Relaxed structures: Fm-3m NaF(100) on Pnma AlO2H(100)

6 cells of NaF(100) on 5 of AlO2H(100), with [01-3] along [02-1]; the film is strained by +1.1% and −1.4% in the plane and +0.3% along its normal. The learned potential PET-MAD placed the film on the substrate, for up to three pairs of terminations. DFT then relaxed up to 6 Å on each side of the interface, with the rest of the substrate held and the rest of the film rigid, and the same atoms of each slab alone.

The interface (40 Al, 48 F, 40 H, 48 Na and 80 O atoms), relaxed in r2SCAN+rVV10:
256
Lattice="-5.6681 4.3595 0 -2.834 -8.719 0 0 0 50.4" pbc="T T F"
O -7.793 -3.798 6.999
O -4.959 -3.798 6.999
O -2.124 -3.798 6.999
H -7.792 -2.831 6.966
H -4.958 -2.831 6.966
H -2.124 -2.831 6.966
O -4.959 0.562 6.999
O -2.124 0.562 6.999
H -4.958 1.529 6.966
H -2.124 1.529 6.966
Al -6.376 -4.547 8.004
Al -3.542 -4.547 8.004
Al -6.376 -0.187 8.004
Al -3.542 -0.187 8.004
Al -0.708 -0.187 8.004
O -4.959 -5.68 8.413
O -2.125 -5.68 8.413
O -4.959 -1.32 8.413
O -2.125 -1.32 8.413
O -4.959 3.039 8.413
O -3.542 -7.822 9.446
O -6.376 -3.462 9.446
O -3.542 -3.462 9.446
O -6.376 0.897 9.446
O -3.542 0.897 9.446
Al -4.959 -6.742 9.915
Al -7.793 -2.383 9.915
Al -4.959 -2.383 9.915
Al -2.125 -2.383 9.915
Al -4.959 1.977 9.915
H -6.378 -4.732 10.45
H -3.544 -4.732 10.45
H -6.378 -0.372 10.45
H -3.544 -0.372 10.45
H -0.71 -0.372 10.45
O -6.376 -5.677 10.77
O -3.542 -5.677 10.77
O -6.376 -1.318 10.77
O -3.542 -1.318 10.77
O -0.708 -1.318 10.77
O -7.794 -3.047 11.789
O -4.96 -3.047 11.789
O -2.126 -3.047 11.789
O -4.96 1.313 11.789
O -2.126 1.313 11.789
H -7.794 -3.992 12.13
H -4.96 -3.992 12.13
H -2.126 -3.992 12.13
H -4.96 0.368 12.13
H -2.126 0.367 12.13
Al -3.542 -6.335 12.625
Al -6.377 -1.976 12.625
Al -3.542 -1.976 12.625
Al -0.709 -1.976 12.625
Al -3.543 2.384 12.625
O -4.96 -5.262 13.139
O -2.126 -5.262 13.139
O -4.96 -0.902 13.139
O -2.126 -0.902 13.139
O -4.96 3.457 13.139
O -3.542 -7.441 14.116
O -6.377 -3.082 14.116
O -3.542 -3.082 14.116
O -6.377 1.278 14.116
O -3.542 1.278 14.116
Al -7.794 -4.155 14.63
Al -4.96 -4.155 14.63
Al -2.126 -4.155 14.63
Al -4.96 0.204 14.63
Al -2.126 0.204 14.63
H -3.543 -6.172 15.125
H -6.377 -1.812 15.125
H -3.542 -1.812 15.125
H -0.709 -1.812 15.125
H -3.543 2.547 15.125
O -6.377 -5.227 15.466
O -3.543 -5.227 15.466
O -6.377 -0.867 15.466
O -3.542 -0.867 15.466
O -0.709 -0.867 15.466
O -7.794 -3.492 16.477
O -4.96 -3.492 16.477
O -2.126 -3.492 16.477
O -4.96 0.867 16.477
O -2.126 0.867 16.477
H -4.96 -6.907 16.819
H -7.794 -2.547 16.819
H -4.96 -2.547 16.819
H -2.126 -2.547 16.819
H -4.96 1.812 16.819
Al -6.377 -4.563 17.314
Al -3.542 -4.563 17.314
Al -6.377 -0.204 17.314
Al -3.542 -0.204 17.314
Al -0.709 -0.204 17.314
O -4.96 -5.637 17.828
O -2.126 -5.637 17.828
O -4.96 -1.278 17.828
O -2.126 -1.278 17.828
O -4.96 3.082 17.828
O -3.542 -7.817 18.805
O -6.377 -3.457 18.805
O -3.542 -3.457 18.805
O -6.377 0.902 18.805
O -3.542 0.902 18.805
Al -4.96 -6.743 19.319
Al -7.794 -2.384 19.319
Al -4.96 -2.384 19.319
Al -2.126 -2.384 19.319
Al -4.96 1.976 19.319
H -6.377 -4.727 19.814
H -3.542 -4.727 19.814
H -6.377 -0.367 19.814
H -3.542 -0.367 19.814
H -0.709 -0.367 19.814
O -6.377 -5.672 20.155
O -3.542 -5.672 20.155
O -6.377 -1.313 20.155
O -3.543 -1.313 20.155
O -0.709 -1.313 20.155
O -7.796 -3.05 21.153
O -4.948 -3.047 21.162
O -2.136 -3.046 21.168
O -4.956 1.312 21.166
O -2.13 1.305 21.165
H -7.786 -3.992 21.47
H -4.969 -3.993 21.467
H -2.126 -3.992 21.478
H -4.964 0.371 21.485
H -2.12 0.361 21.476
Al -3.544 -6.347 22.003
Al -6.377 -1.98 22.02
Al -3.54 -1.983 22.029
Al -0.703 -1.99 22.037
Al -3.547 2.357 22.051
O -4.963 -5.283 22.507
O -2.132 -5.275 22.51
O -4.96 -0.925 22.532
O -2.114 -0.92 22.527
O -4.956 3.434 22.543
O -6.376 -3.082 23.449
O -3.539 -7.418 23.483
O -6.373 1.252 23.46
O -3.539 1.26 23.519
O -3.551 -3.053 23.555
Al -4.979 -4.187 23.931
Al -2.129 -4.171 23.939
Al -7.776 -4.159 23.952
Al -4.957 0.181 23.964
Al -2.119 0.188 23.957
H -3.574 -5.985 24.696
H -3.517 -1.626 24.735
O -3.56 -5.029 24.916
O -3.517 -0.669 24.945
O -6.368 -4.853 25.022
O -6.425 -0.394 25.082
O -0.677 -0.392 25.06
H -6.592 -1.137 25.683
H -0.593 -1.12 25.702
H -6.253 -4.723 25.995
Na -3.825 -5.21 27.307
F -7.347 -1.669 27.328
Na -2.552 -0.804 27.303
Na -8.213 -3.755 27.41
F -3.154 -3.02 27.39
Na -6.72 0.593 27.396
F -1.785 1.367 27.414
Na -3.89 2.004 27.43
F -6.017 2.744 27.358
F -6.018 -4.467 27.491
Na -5.218 -2.275 27.516
F -4.638 -0.099 27.584
F -3.861 -5.204 29.664
Na -5.997 -4.486 29.739
F -8.136 -3.757 29.687
Na -3.159 -3.021 29.694
F -5.292 -2.311 29.748
Na -7.415 -1.581 29.688
F -2.458 -0.842 29.685
F -6.726 0.598 29.71
Na -1.765 1.341 29.689
F -3.889 2.079 29.724
Na -6.02 2.778 29.688
Na -4.587 -0.11 29.77
Na -3.871 -5.202 31.985
F -6 -4.478 32.008
Na -8.131 -3.751 31.99
F -3.167 -3.022 31.997
Na -5.293 -2.298 32.014
F -7.42 -1.574 31.992
Na -2.456 -0.843 31.991
F -4.584 -0.115 32.021
Na -6.715 0.609 32
F -1.752 1.34 31.99
Na -3.878 2.067 32.007
F -6.004 2.789 31.993
F -3.876 -5.202 34.291
Na -6.001 -4.475 34.291
F -8.127 -3.748 34.291
Na -3.167 -3.022 34.291
F -5.293 -2.295 34.291
Na -7.418 -1.569 34.291
F -2.459 -0.842 34.291
Na -4.584 -0.116 34.291
F -6.71 0.611 34.291
Na -1.75 1.338 34.291
F -3.876 2.064 34.291
Na -6.001 2.791 34.291
Na -3.876 -5.202 36.571
F -6.001 -4.475 36.571
Na -8.127 -3.748 36.571
F -3.167 -3.022 36.571
Na -5.293 -2.295 36.571
F -7.418 -1.569 36.571
Na -2.459 -0.842 36.571
F -4.584 -0.116 36.571
Na -6.71 0.611 36.571
F -1.75 1.338 36.571
Na -3.876 2.064 36.571
F -6.001 2.791 36.571
F -3.876 -5.202 38.85
Na -6.001 -4.475 38.85
F -8.127 -3.748 38.85
Na -3.167 -3.022 38.85
F -5.293 -2.295 38.85
Na -7.418 -1.569 38.85
F -2.459 -0.842 38.85
Na -4.584 -0.116 38.85
F -6.71 0.611 38.85
Na -1.75 1.338 38.85
F -3.876 2.064 38.85
Na -6.001 2.791 38.85
Na -3.87 -5.197 41.146
F -5.994 -4.471 41.14
Na -8.121 -3.744 41.146
F -3.16 -3.018 41.14
Na -5.287 -2.291 41.146
F -7.411 -1.565 41.14
Na -2.453 -0.838 41.146
F -4.577 -0.112 41.14
Na -6.704 0.615 41.146
F -1.743 1.342 41.14
Na -3.87 2.068 41.146
F -5.994 2.795 41.14
Na -6 -4.476 43.422
Na -3.167 -3.023 43.422
Na -7.418 -1.57 43.422
Na -4.583 -0.117 43.422
Na -1.749 1.337 43.422
Na -6 2.79 43.422
F -3.874 -5.202 43.458
F -8.126 -3.748 43.458
F -5.292 -2.295 43.458
F -2.458 -0.842 43.458
F -6.708 0.611 43.458
F -3.874 2.064 43.458

The strained slab of Fm-3m NaF(100) alone (48 F and 48 Na atoms), relaxed in r2SCAN+rVV10:
96
Lattice="-5.6681 4.3595 0 -2.834 -8.719 0 0 0 30.24" pbc="T T F"
F -4.572 -7.373 7.103
Na -3.864 -5.193 7.119
F -5.989 -4.467 7.103
Na -8.114 -3.74 7.118
F -3.156 -3.013 7.103
Na -5.28 -2.287 7.12
F -7.406 -1.56 7.102
Na -2.447 -0.834 7.119
F -4.572 -0.107 7.104
Na -6.699 0.62 7.119
Na -3.865 2.073 7.119
F -5.99 2.799 7.102
Na -4.572 -7.373 9.4
F -3.864 -5.192 9.405
Na -5.99 -4.467 9.402
F -8.115 -3.739 9.404
Na -3.157 -3.013 9.4
F -5.282 -2.287 9.406
Na -7.406 -1.561 9.403
F -2.447 -0.833 9.406
Na -4.573 -0.107 9.404
F -6.698 0.62 9.405
F -3.864 2.074 9.405
Na -5.99 2.8 9.4
F -4.574 -7.371 11.696
Na -3.866 -5.193 11.697
F -5.991 -4.465 11.697
Na -8.118 -3.739 11.697
F -3.157 -3.012 11.697
Na -5.282 -2.285 11.697
F -7.408 -1.559 11.697
Na -2.449 -0.833 11.698
F -4.574 -0.106 11.697
Na -6.7 0.621 11.697
Na -3.864 2.075 11.697
F -5.99 2.8 11.696
Na -4.573 -7.371 13.988
F -3.865 -5.192 13.988
Na -5.99 -4.465 13.988
F -8.116 -3.739 13.988
Na -3.156 -3.012 13.988
F -5.282 -2.285 13.988
Na -7.407 -1.559 13.988
F -2.448 -0.832 13.988
Na -4.574 -0.106 13.988
F -6.699 0.621 13.988
F -3.865 2.074 13.988
Na -5.99 2.801 13.988
F -4.573 -7.371 16.268
Na -3.865 -5.192 16.268
F -5.99 -4.465 16.268
Na -8.116 -3.739 16.268
F -3.156 -3.012 16.268
Na -5.282 -2.285 16.268
F -7.407 -1.559 16.268
Na -2.448 -0.832 16.268
F -4.574 -0.106 16.268
Na -6.699 0.621 16.268
Na -3.865 2.074 16.268
F -5.99 2.801 16.268
Na -4.573 -7.371 18.548
F -3.865 -5.192 18.548
Na -5.99 -4.465 18.548
F -8.116 -3.739 18.548
Na -3.156 -3.012 18.548
F -5.282 -2.285 18.548
Na -7.407 -1.559 18.548
F -2.448 -0.832 18.548
Na -4.574 -0.106 18.548
F -6.699 0.621 18.548
F -3.865 2.074 18.548
Na -5.99 2.801 18.548
F -4.567 -7.367 20.838
Na -3.859 -5.187 20.844
F -5.984 -4.461 20.838
Na -8.11 -3.734 20.844
F -3.15 -3.008 20.838
Na -5.276 -2.281 20.844
F -7.401 -1.555 20.838
Na -2.442 -0.828 20.844
F -4.567 -0.102 20.838
Na -6.693 0.625 20.844
Na -3.859 2.078 20.844
F -5.984 2.805 20.838
Na -4.573 -7.372 23.12
Na -5.99 -4.466 23.12
Na -3.156 -3.013 23.12
Na -7.407 -1.56 23.12
Na -4.573 -0.107 23.12
Na -5.99 2.8 23.12
F -3.864 -5.192 23.156
F -8.115 -3.739 23.156
F -5.281 -2.285 23.156
F -2.447 -0.832 23.156
F -6.698 0.621 23.156
F -3.864 2.074 23.156
